Relaxed structures from a DFT study of Fe on Ir's site at the 1/2⟨110⟩ edge dislocation in Ir (Fm-3m)

They can include metastable forms and reference structures, such as a clean host or a free molecule. Learned potentials proposed many of the starting structures, and made any amorphous part.

The defect in the dipole's cell (FeIr743, net moment 2.3 μB), relaxed in PBEsol with the first 502 atoms held:
744
Lattice="42.242 0 0 0.0701 26.5451 2.3458 0 0 9.383" pbc="T T T"
Ir 19.674 1.133 0.743
Ir 16.853 1.278 0.72
Ir 14.026 1.4 0.69
Ir 28.224 7.383 0.734
Ir 30.926 7.353 0.733
Ir 33.63 7.372 0.733
Ir 36.332 7.435 0.734
Ir 25.526 7.457 0.736
Ir 39.026 7.532 0.736
Ir 22.84 7.565 0.741
Ir 41.702 7.654 0.747
Ir 30.897 0.72 0.81
Ir 33.708 0.748 0.805
Ir 28.086 0.762 0.802
Ir 36.507 0.834 0.788
Ir 25.286 0.861 0.784
Ir 22.484 0.992 0.763
Ir 39.303 0.955 0.769
Ir 42.103 1.085 0.75
Ir 20.177 7.7 0.76
Ir 2.107 7.796 0.775
Ir 17.555 7.863 0.803
Ir 4.707 7.96 0.83
Ir 7.276 8.044 0.896
Ir 9.841 8.022 0.949
Ir 12.414 8.031 0.931
Ir 14.977 8.009 0.867
Ir 6.8 3.602 1.431
Ir 9.733 3.622 1.377
Ir 12.665 3.618 1.392
Ir 26.747 3.003 1.547
Ir 23.969 3.109 1.533
Ir 37.836 3.08 1.538
Ir 21.181 3.238 1.515
Ir 40.616 3.198 1.523
Ir 1.162 3.329 1.503
Ir 18.383 3.382 1.49
Ir 3.962 3.468 1.474
Ir 15.565 3.534 1.456
Ir 26.924 9.634 1.507
Ir 29.598 9.582 1.502
Ir 32.273 9.576 1.502
Ir 34.949 9.616 1.505
Ir 24.257 9.728 1.515
Ir 37.622 9.698 1.511
Ir 40.283 9.813 1.522
Ir 0.686 9.95 1.541
Ir 21.604 9.854 1.529
Ir 32.251 16.246 1.454
Ir 27.051 16.293 1.478
Ir 29.657 16.252 1.456
Ir 34.857 16.272 1.474
Ir 24.436 16.409 1.514
Ir 37.472 16.372 1.509
Ir 21.813 16.566 1.547
Ir 29.52 2.937 1.554
Ir 32.292 2.931 1.555
Ir 35.063 2.984 1.55
Ir 18.97 10.005 1.554
Ir 13.737 10.248 1.623
Ir 16.351 10.158 1.589
Ir 19.172 16.71 1.567
Ir 8.284 5.759 2.011
Ir 11.192 5.761 1.983
Ir 14.15 5.728 2.069
Ir 30.959 18.503 2.138
Ir 17.116 5.632 2.23
Ir 5.264 5.703 2.182
Ir 25.824 18.547 2.247
Ir 28.391 18.484 2.179
Ir 33.528 18.474 2.174
Ir 36.094 18.517 2.24
Ir 30.916 5.138 2.314
Ir 25.435 5.249 2.306
Ir 28.178 5.171 2.312
Ir 33.652 5.159 2.313
Ir 36.393 5.227 2.308
Ir 39.138 5.327 2.3
Ir 22.684 5.359 2.296
Ir 41.892 5.447 2.288
Ir 19.923 5.49 2.277
Ir 2.424 5.579 2.26
Ir 28.289 11.823 2.272
Ir 30.942 11.795 2.265
Ir 33.597 11.81 2.27
Ir 25.635 11.898 2.285
Ir 36.253 11.873 2.282
Ir 22.99 12.017 2.301
Ir 38.904 11.98 2.296
Ir 20.355 12.164 2.323
Ir 23.235 18.714 2.306
Ir 20.597 18.867 2.339
Ir 21.048 25.434 2.341
Ir 18.241 25.573 2.321
Ir 17.726 12.317 2.352
Ir 29.523 25.076 2.418
Ir 32.396 25.071 2.42
Ir 35.229 25.132 2.395
Ir 26.69 25.154 2.39
Ir 23.864 25.29 2.364
Ir 38.052 25.254 2.368
Ir 29.635 14.025 3.025
Ir 32.262 14.019 3.023
Ir 27.004 14.073 3.048
Ir 34.894 14.053 3.044
Ir 26.686 0.806 3.139
Ir 35.109 0.785 3.143
Ir 23.885 0.924 3.119
Ir 37.904 0.892 3.124
Ir 40.702 1.019 3.105
Ir 21.08 1.062 3.099
Ir 18.266 1.205 3.077
Ir 15.44 1.345 3.052
Ir 26.874 7.415 3.08
Ir 29.575 7.362 3.079
Ir 32.278 7.357 3.079
Ir 34.981 7.399 3.079
Ir 24.181 7.507 3.083
Ir 37.68 7.48 3.08
Ir 21.505 7.63 3.094
Ir 40.367 7.59 3.086
Ir 0.788 7.722 3.104
Ir 18.86 7.777 3.123
Ir 3.413 7.877 3.145
Ir 37.529 14.145 3.074
Ir 24.372 14.179 3.08
Ir 21.742 14.33 3.109
Ir 19.109 14.479 3.132
Ir 19.435 21.139 3.143
Ir 29.49 0.733 3.153
Ir 32.305 0.725 3.155
Ir 16.264 7.949 3.179
Ir 5.994 8.019 3.209
Ir 13.695 8.034 3.247
Ir 36.879 20.834 3.233
Ir 25.017 20.865 3.222
Ir 22.2 21.005 3.166
Ir 8.557 8.041 3.273
Ir 11.129 8.018 3.297
Ir 28.017 20.781 3.396
Ir 33.872 20.767 3.407
Ir 30.95 20.757 3.455
Ir 8.262 3.624 3.741
Ir 11.193 3.619 3.722
Ir 19.783 3.308 3.849
Ir 2.56 3.398 3.836
Ir 5.374 3.54 3.803
Ir 16.979 3.456 3.82
Ir 14.134 3.597 3.773
Ir 28.261 9.602 3.85
Ir 30.936 9.573 3.847
Ir 33.611 9.59 3.849
Ir 30.954 16.247 3.798
Ir 25.744 16.341 3.842
Ir 28.356 16.264 3.81
Ir 33.552 16.252 3.807
Ir 36.164 16.313 3.837
Ir 30.906 2.926 3.9
Ir 28.134 2.964 3.897
Ir 33.677 2.951 3.899
Ir 36.449 3.028 3.89
Ir 25.36 3.052 3.886
Ir 39.225 3.137 3.877
Ir 22.576 3.172 3.871
Ir 42.009 3.262 3.859
Ir 25.59 9.676 3.856
Ir 36.286 9.652 3.853
Ir 22.928 9.787 3.867
Ir 38.954 9.752 3.861
Ir 20.285 9.927 3.886
Ir 41.608 9.879 3.876
Ir 17.659 10.085 3.916
Ir 38.783 16.446 3.872
Ir 23.126 16.487 3.878
Ir 20.495 16.641 3.904
Ir 17.845 16.773 3.92
Ir 20.944 23.258 3.926
Ir 18.154 23.39 3.906
Ir 15.043 10.213 3.953
Ir 35.338 22.936 3.996
Ir 26.57 22.961 3.989
Ir 23.743 23.113 3.952
Ir 38.165 23.075 3.957
Ir 29.488 22.9 4.053
Ir 32.415 22.896 4.056
Ir 9.744 5.763 4.33
Ir 6.777 5.737 4.43
Ir 12.648 5.752 4.35
Ir 15.676 5.691 4.517
Ir 29.673 18.494 4.498
Ir 32.246 18.492 4.493
Ir 24.061 5.301 4.647
Ir 37.765 5.274 4.65
Ir 21.305 5.423 4.634
Ir 40.514 5.385 4.641
Ir 1.031 5.513 4.623
Ir 3.833 5.646 4.58
Ir 18.526 5.561 4.604
Ir 29.616 11.803 4.613
Ir 32.269 11.797 4.612
Ir 34.925 11.836 4.621
Ir 26.962 11.855 4.624
Ir 37.58 11.921 4.634
Ir 24.311 11.953 4.638
Ir 27.109 18.498 4.558
Ir 34.81 18.48 4.551
Ir 24.535 18.626 4.624
Ir 37.382 18.587 4.618
Ir 29.547 5.148 4.66
Ir 32.284 5.142 4.66
Ir 26.807 5.205 4.655
Ir 35.022 5.188 4.657
Ir 40.225 12.045 4.651
Ir 21.671 12.089 4.657
Ir 19.04 12.241 4.683
Ir 16.41 12.382 4.713
Ir 21.922 18.794 4.672
Ir 19.265 18.933 4.693
Ir 25.277 25.217 4.721
Ir 36.641 25.188 4.726
Ir 39.46 25.323 4.703
Ir 22.454 25.363 4.698
Ir 19.644 25.504 4.677
Ir 16.84 25.638 4.656
Ir 28.104 25.104 4.752
Ir 30.959 25.069 4.769
Ir 33.817 25.09 4.755
Ir 19.675 1.132 5.434
Ir 42.103 1.085 5.442
Ir 16.853 1.279 5.411
Ir 14.027 1.4 5.381
Ir 28.224 7.383 5.425
Ir 30.926 7.353 5.424
Ir 33.63 7.372 5.425
Ir 36.332 7.435 5.425
Ir 25.526 7.457 5.427
Ir 39.026 7.532 5.428
Ir 22.84 7.565 5.433
Ir 41.702 7.653 5.439
Ir 28.32 14.043 5.38
Ir 30.949 14.017 5.367
Ir 33.577 14.03 5.377
Ir 25.687 14.118 5.41
Ir 36.212 14.091 5.404
Ir 38.845 14.211 5.434
Ir 23.057 14.252 5.441
Ir 30.897 0.719 5.501
Ir 33.708 0.748 5.496
Ir 28.086 0.762 5.494
Ir 36.507 0.834 5.479
Ir 25.286 0.861 5.475
Ir 22.484 0.992 5.455
Ir 39.303 0.955 5.46
Ir 20.177 7.7 5.451
Ir 2.107 7.796 5.467
Ir 17.555 7.863 5.494
Ir 4.706 7.96 5.521
Ir 20.427 14.406 5.467
Ir 17.789 14.546 5.487
Ir 23.603 20.935 5.532
Ir 38.296 20.897 5.538
Ir 20.814 21.075 5.497
Ir 18.057 21.2 5.483
Ir 7.276 8.044 5.588
Ir 9.841 8.022 5.641
Ir 12.414 8.031 5.622
Ir 14.977 8.009 5.559
Ir 26.485 20.814 5.643
Ir 35.393 20.793 5.664
Ir 29.5 20.763 5.789
Ir 32.4 20.757 5.793
Ir 15.564 3.534 6.148
Ir 6.8 3.602 6.122
Ir 9.733 3.622 6.068
Ir 12.665 3.618 6.084
Ir 32.252 16.246 6.146
Ir 29.657 16.252 6.147
Ir 29.52 2.937 6.245
Ir 32.292 2.931 6.246
Ir 26.747 3.003 6.238
Ir 35.063 2.984 6.241
Ir 23.969 3.109 6.225
Ir 37.836 3.08 6.229
Ir 21.181 3.238 6.207
Ir 40.616 3.198 6.214
Ir 1.162 3.329 6.194
Ir 18.384 3.381 6.181
Ir 3.962 3.468 6.166
Ir 26.924 9.634 6.198
Ir 29.598 9.582 6.194
Ir 32.273 9.576 6.193
Ir 34.949 9.616 6.197
Ir 24.257 9.728 6.206
Ir 37.622 9.698 6.203
Ir 40.283 9.813 6.213
Ir 0.686 9.95 6.232
Ir 21.604 9.854 6.221
Ir 18.97 10.005 6.245
Ir 27.051 16.293 6.17
Ir 34.857 16.272 6.165
Ir 24.436 16.409 6.206
Ir 37.472 16.372 6.201
Ir 21.813 16.566 6.238
Ir 13.737 10.248 6.314
Ir 16.351 10.158 6.28
Ir 19.172 16.71 6.259
Ir 25.15 23.037 6.315
Ir 36.757 23.004 6.319
Ir 22.343 23.187 6.283
Ir 19.548 23.326 6.261
Ir 28.011 22.911 6.367
Ir 30.954 22.9 6.408
Ir 33.889 22.899 6.375
Ir 8.284 5.759 6.702
Ir 11.192 5.761 6.675
Ir 14.15 5.728 6.76
Ir 30.959 18.503 6.829
Ir 17.116 5.632 6.922
Ir 5.264 5.703 6.873
Ir 25.824 18.547 6.938
Ir 28.391 18.484 6.871
Ir 33.528 18.475 6.865
Ir 36.094 18.518 6.931
Ir 30.916 5.138 7.006
Ir 25.435 5.249 6.998
Ir 28.178 5.17 7.004
Ir 33.652 5.159 7.005
Ir 36.393 5.227 7
Ir 39.138 5.327 6.992
Ir 22.684 5.359 6.987
Ir 41.892 5.447 6.98
Ir 19.923 5.49 6.968
Ir 2.424 5.579 6.952
Ir 28.289 11.823 6.963
Ir 30.942 11.795 6.957
Ir 33.597 11.81 6.962
Ir 25.635 11.898 6.976
Ir 36.253 11.873 6.973
Ir 22.99 12.017 6.993
Ir 38.904 11.98 6.988
Ir 20.355 12.164 7.015
Ir 17.726 12.317 7.043
Ir 23.235 18.714 6.997
Ir 20.597 18.867 7.031
Ir 21.048 25.434 7.033
Ir 18.241 25.573 7.013
Ir 29.523 25.076 7.109
Ir 32.396 25.071 7.111
Ir 35.229 25.132 7.087
Ir 26.691 25.154 7.082
Ir 23.864 25.29 7.055
Ir 38.052 25.254 7.06
Ir 15.44 1.345 7.743
Ir 29.635 14.025 7.717
Ir 32.262 14.019 7.715
Ir 27.004 14.073 7.74
Ir 34.894 14.053 7.735
Ir 29.49 0.733 7.845
Ir 32.305 0.726 7.846
Ir 26.686 0.806 7.831
Ir 35.109 0.785 7.834
Ir 23.885 0.924 7.811
Ir 37.904 0.892 7.816
Ir 40.702 1.019 7.797
Ir 21.08 1.062 7.791
Ir 18.266 1.205 7.769
Ir 26.874 7.415 7.772
Ir 29.575 7.362 7.77
Ir 32.278 7.357 7.77
Ir 34.981 7.399 7.771
Ir 24.181 7.507 7.775
Ir 37.68 7.48 7.772
Ir 21.505 7.63 7.786
Ir 40.367 7.59 7.777
Ir 0.788 7.722 7.796
Ir 18.86 7.777 7.815
Ir 3.413 7.877 7.837
Ir 37.529 14.145 7.766
Ir 24.372 14.179 7.771
Ir 21.742 14.33 7.801
Ir 19.109 14.479 7.824
Ir 19.435 21.139 7.835
Ir 16.264 7.949 7.87
Ir 5.994 8.019 7.9
Ir 13.695 8.034 7.938
Ir 36.879 20.834 7.925
Ir 25.017 20.865 7.913
Ir 22.2 21.005 7.857
Ir 8.558 8.041 7.964
Ir 11.129 8.018 7.988
Ir 28.017 20.781 8.088
Ir 30.95 20.757 8.147
Ir 33.872 20.767 8.099
Ir 8.262 3.625 8.433
Ir 11.194 3.619 8.413
Ir 19.783 3.308 8.541
Ir 2.56 3.398 8.527
Ir 5.374 3.54 8.494
Ir 16.979 3.456 8.511
Ir 14.134 3.597 8.465
Ir 28.261 9.602 8.542
Ir 30.935 9.573 8.539
Ir 33.611 9.59 8.54
Ir 25.59 9.676 8.547
Ir 36.286 9.652 8.545
Ir 30.954 16.247 8.49
Ir 25.744 16.341 8.533
Ir 28.356 16.264 8.501
Ir 33.552 16.252 8.499
Ir 36.164 16.312 8.528
Ir 30.906 2.926 8.592
Ir 28.134 2.964 8.589
Ir 33.677 2.951 8.591
Ir 36.449 3.028 8.582
Ir 25.359 3.052 8.578
Ir 39.225 3.137 8.568
Ir 22.576 3.172 8.562
Ir 42.009 3.262 8.551
Ir 22.928 9.787 8.558
Ir 38.954 9.752 8.553
Ir 20.285 9.927 8.577
Ir 41.608 9.879 8.567
Ir 17.659 10.085 8.608
Ir 15.043 10.213 8.644
Ir 38.783 16.446 8.564
Ir 23.126 16.487 8.569
Ir 20.495 16.641 8.596
Ir 17.845 16.773 8.612
Ir 23.743 23.113 8.644
Ir 38.165 23.075 8.649
Ir 20.944 23.258 8.617
Ir 18.154 23.39 8.598
Ir 29.487 22.9 8.744
Ir 32.415 22.896 8.747
Ir 35.338 22.936 8.687
Ir 26.57 22.961 8.68
Ir 9.744 5.764 9.022
Ir 12.648 5.752 9.041
Ir 6.776 5.737 9.122
Ir 15.676 5.691 9.209
Ir 27.109 18.498 9.25
Ir 29.673 18.494 9.189
Ir 32.246 18.492 9.185
Ir 34.81 18.48 9.243
Ir 26.807 5.205 9.347
Ir 35.022 5.188 9.348
Ir 24.061 5.301 9.339
Ir 37.765 5.274 9.342
Ir 21.305 5.423 9.326
Ir 40.515 5.385 9.332
Ir 1.031 5.513 9.315
Ir 3.833 5.646 9.271
Ir 18.526 5.561 9.295
Ir 29.616 11.803 9.304
Ir 32.269 11.797 9.303
Ir 34.925 11.836 9.313
Ir 26.962 11.855 9.315
Ir 37.58 11.921 9.326
Ir 24.311 11.953 9.33
Ir 40.225 12.045 9.342
Ir 21.671 12.089 9.349
Ir 24.535 18.626 9.316
Ir 37.382 18.586 9.31
Ir 16.84 25.638 9.348
Ir 29.547 5.148 9.351
Ir 32.284 5.142 9.352
Ir 19.04 12.241 9.374
Ir 16.41 12.382 9.404
Ir 21.922 18.794 9.363
Ir 19.265 18.933 9.385
Ir 28.104 25.105 9.444
Ir 33.817 25.09 9.447
Ir 25.277 25.217 9.413
Ir 36.641 25.188 9.417
Ir 39.46 25.323 9.395
Ir 22.454 25.363 9.389
Ir 19.644 25.504 9.369
Ir 30.959 25.069 9.461
Ir 28.32 14.043 10.071
Ir 30.949 14.017 10.059
Ir 33.577 14.03 10.068
Ir 25.687 14.118 10.101
Ir 36.212 14.091 10.096
Ir 38.845 14.211 10.126
Ir 23.057 14.252 10.132
Ir 20.427 14.406 10.159
Ir 17.789 14.546 10.179
Ir 23.603 20.935 10.224
Ir 38.296 20.897 10.23
Ir 20.814 21.075 10.189
Ir 18.057 21.2 10.175
Ir 26.485 20.814 10.335
Ir 35.392 20.793 10.356
Ir 29.5 20.763 10.481
Ir 32.401 20.757 10.484
Ir 25.15 23.037 11.006
Ir 36.757 23.004 11.011
Ir 22.343 23.187 10.975
Ir 19.548 23.326 10.952
Ir 28.011 22.911 11.059
Ir 30.954 22.9 11.099
Ir 33.889 22.899 11.067
Ir 2.669 1.219 0.73
Ir 5.49 1.352 0.707
Ir 8.314 1.439 0.678
Ir 11.18 1.448 0.669
Ir 40.097 16.522 1.542
Ir 3.314 10.101 1.57
Ir 5.931 10.224 1.606
Ir 8.54 10.271 1.631
Ir 11.136 10.273 1.637
Ir 0.494 16.664 1.563
Ir 3.153 16.79 1.576
Ir 16.512 16.828 1.579
Ir 5.828 16.898 1.59
Ir 11.165 16.948 1.588
Ir 13.842 16.908 1.585
Ir 8.482 16.957 1.595
Ir 41.545 12.115 2.315
Ir 1.937 12.261 2.339
Ir 38.682 18.671 2.3
Ir 41.319 18.822 2.337
Ir 40.864 25.39 2.347
Ir 1.425 25.522 2.328
Ir 4.222 25.648 2.309
Ir 7.017 25.746 2.291
Ir 15.44 25.696 2.3
Ir 9.822 25.798 2.281
Ir 12.637 25.778 2.284
Ir 4.57 12.395 2.368
Ir 15.094 12.434 2.383
Ir 7.204 12.48 2.397
Ir 9.834 12.503 2.414
Ir 12.461 12.491 2.409
Ir 1.744 18.95 2.352
Ir 17.923 18.994 2.352
Ir 4.453 19.056 2.357
Fe 7.128 19.13 2.357
Ir 15.227 19.092 2.356
Ir 9.807 19.166 2.358
Ir 12.529 19.152 2.357
Ir 6.901 1.403 3.038
Ir 9.742 1.449 3.015
Ir 12.608 1.435 3.022
Ir 1.266 1.151 3.086
Ir 4.078 1.288 3.065
Ir 40.162 14.284 3.102
Ir 0.555 14.431 3.125
Ir 3.199 14.564 3.142
Ir 16.465 14.605 3.149
Ir 0.227 21.095 3.147
Ir 2.985 21.209 3.136
Ir 5.739 21.286 3.12
Ir 13.937 21.339 3.125
Ir 16.681 21.254 3.132
Ir 8.451 21.351 3.117
Ir 11.195 21.378 3.123
Ir 5.85 14.664 3.156
Ir 8.503 14.719 3.167
Ir 11.156 14.727 3.17
Ir 13.811 14.688 3.163
Ir 39.702 20.964 3.17
Ir 2.002 10.024 3.9
Ir 4.623 10.17 3.933
Ir 41.414 16.595 3.9
Ir 1.822 16.731 3.916
Ir 4.489 16.843 3.924
Ir 7.155 16.931 3.92
Ir 12.503 16.935 3.932
Ir 15.178 16.873 3.929
Ir 9.825 16.951 3.932
Ir 40.963 23.214 3.93
Ir 1.507 23.342 3.911
Ir 4.289 23.455 3.895
Ir 7.058 23.544 3.883
Ir 15.374 23.501 3.892
Ir 9.828 23.591 3.881
Ir 12.601 23.574 3.883
Ir 7.238 10.257 3.966
Ir 9.84 10.274 3.983
Ir 12.435 10.265 3.978
Ir 5.62 25.703 4.646
Ir 14.04 25.744 4.637
Ir 8.418 25.78 4.631
Ir 11.227 25.793 4.625
Ir 0.62 12.188 4.672
Ir 3.253 12.333 4.698
Ir 5.886 12.443 4.728
Ir 13.777 12.469 4.744
Ir 39.992 18.75 4.668
Ir 0.403 18.889 4.693
Ir 3.088 19.008 4.703
Ir 16.581 19.047 4.7
Ir 5.789 19.098 4.684
Ir 13.884 19.127 4.704
Ir 8.467 19.154 4.683
Ir 11.176 19.167 4.705
Ir 42.266 25.457 4.683
Ir 2.828 25.582 4.663
Ir 8.52 12.495 4.754
Ir 11.147 12.502 4.76
Ir 2.669 1.219 5.422
Ir 5.49 1.352 5.398
Ir 8.314 1.438 5.369
Ir 11.18 1.449 5.361
Ir 41.478 14.358 5.46
Ir 1.875 14.499 5.48
Ir 4.523 14.62 5.495
Ir 7.177 14.695 5.509
Ir 9.83 14.728 5.516
Ir 12.485 14.712 5.513
Ir 15.139 14.652 5.502
Ir 41.09 21.03 5.501
Ir 1.608 21.154 5.485
Ir 4.355 21.261 5.473
Ir 7.094 21.337 5.467
Ir 15.309 21.301 5.474
Ir 9.829 21.379 5.464
Ir 12.565 21.365 5.468
Ir 40.096 16.521 6.233
Ir 16.763 23.45 6.244
Ir 5.674 23.505 6.234
Ir 13.987 23.543 6.232
Ir 8.444 23.574 6.225
Ir 11.214 23.591 6.229
Ir 3.313 10.1 6.261
Ir 5.931 10.224 6.297
Ir 8.541 10.271 6.323
Ir 11.136 10.272 6.329
Ir 0.493 16.665 6.255
Ir 3.151 16.789 6.267
Ir 16.513 16.827 6.271
Ir 5.821 16.885 6.276
Ir 8.491 16.94 6.28
Ir 11.167 16.947 6.279
Ir 13.842 16.909 6.277
Ir 39.565 23.145 6.288
Ir 0.116 23.279 6.266
Ir 2.898 23.401 6.25
Ir 41.545 12.115 7.006
Ir 1.937 12.262 7.03
Ir 38.68 18.672 6.992
Ir 41.313 18.822 7.028
Ir 1.739 18.951 7.044
Ir 17.925 18.994 7.044
Ir 4.43 19.056 7.048
Ir 7.128 19.131 7.049
Ir 15.234 19.092 7.047
Ir 9.829 19.166 7.049
Ir 12.534 19.152 7.049
Ir 40.864 25.39 7.038
Ir 1.425 25.522 7.02
Ir 4.222 25.647 7.001
Ir 7.017 25.744 6.986
Ir 15.44 25.696 6.992
Ir 9.823 25.797 6.973
Ir 12.637 25.778 6.976
Ir 4.569 12.396 7.059
Ir 15.094 12.434 7.075
Ir 7.204 12.481 7.086
Ir 9.834 12.504 7.105
Ir 12.461 12.491 7.1
Ir 6.901 1.404 7.729
Ir 12.61 1.436 7.714
Ir 9.741 1.451 7.706
Ir 1.264 1.152 7.778
Ir 4.078 1.289 7.757
Ir 40.161 14.284 7.793
Ir 0.554 14.43 7.816
Ir 3.197 14.562 7.833
Ir 16.465 14.605 7.84
Ir 0.228 21.094 7.838
Ir 2.982 21.21 7.829
Ir 5.727 21.303 7.819
Ir 13.936 21.339 7.817
Ir 16.682 21.254 7.824
Ir 8.46 21.364 7.814
Ir 11.196 21.379 7.815
Ir 5.849 14.664 7.851
Ir 8.504 14.719 7.862
Ir 11.158 14.725 7.861
Ir 13.812 14.688 7.854
Ir 39.701 20.964 7.862
Ir 2.002 10.026 8.591
Ir 4.623 10.171 8.625
Ir 41.414 16.595 8.591
Ir 1.821 16.73 8.61
Ir 4.484 16.84 8.621
Ir 7.156 16.92 8.627
Ir 9.83 16.948 8.629
Ir 12.504 16.934 8.626
Ir 15.179 16.873 8.62
Ir 40.963 23.214 8.622
Ir 1.508 23.342 8.603
Ir 4.289 23.456 8.589
Ir 7.059 23.547 8.577
Ir 15.374 23.501 8.583
Ir 9.827 23.59 8.574
Ir 12.6 23.574 8.575
Ir 7.238 10.258 8.657
Ir 9.84 10.275 8.675
Ir 12.434 10.266 8.67
Ir 5.619 25.703 9.338
Ir 14.039 25.744 9.328
Ir 8.419 25.781 9.322
Ir 11.231 25.797 9.319
Ir 0.621 12.188 9.363
Ir 3.255 12.337 9.391
Ir 5.887 12.444 9.42
Ir 8.519 12.495 9.445
Ir 13.777 12.469 9.435
Ir 39.992 18.75 9.359
Ir 0.403 18.889 9.383
Ir 3.089 19.005 9.39
Ir 16.58 19.047 9.392
Ir 5.79 19.098 9.415
Ir 13.884 19.127 9.393
Ir 8.468 19.154 9.415
Ir 11.176 19.164 9.393
Ir 42.267 25.457 9.375
Ir 2.824 25.586 9.357
Ir 11.146 12.507 9.453
Ir 41.478 14.358 10.151
Ir 1.874 14.498 10.172
Ir 4.522 14.617 10.188
Ir 7.177 14.699 10.203
Ir 9.83 14.727 10.209
Ir 12.485 14.713 10.205
Ir 15.139 14.652 10.193
Ir 41.09 21.03 10.192
Ir 1.608 21.153 10.179
Ir 4.36 21.258 10.172
Ir 7.095 21.326 10.173
Ir 15.308 21.301 10.165
Ir 9.824 21.376 10.163
Ir 12.564 21.364 10.162
Ir 2.901 23.4 10.941
Ir 16.763 23.449 10.936
Ir 5.677 23.504 10.929
Ir 13.987 23.543 10.924
Ir 8.441 23.574 10.921
Ir 11.212 23.59 10.92
Ir 39.566 23.145 10.979
Ir 0.117 23.279 10.957
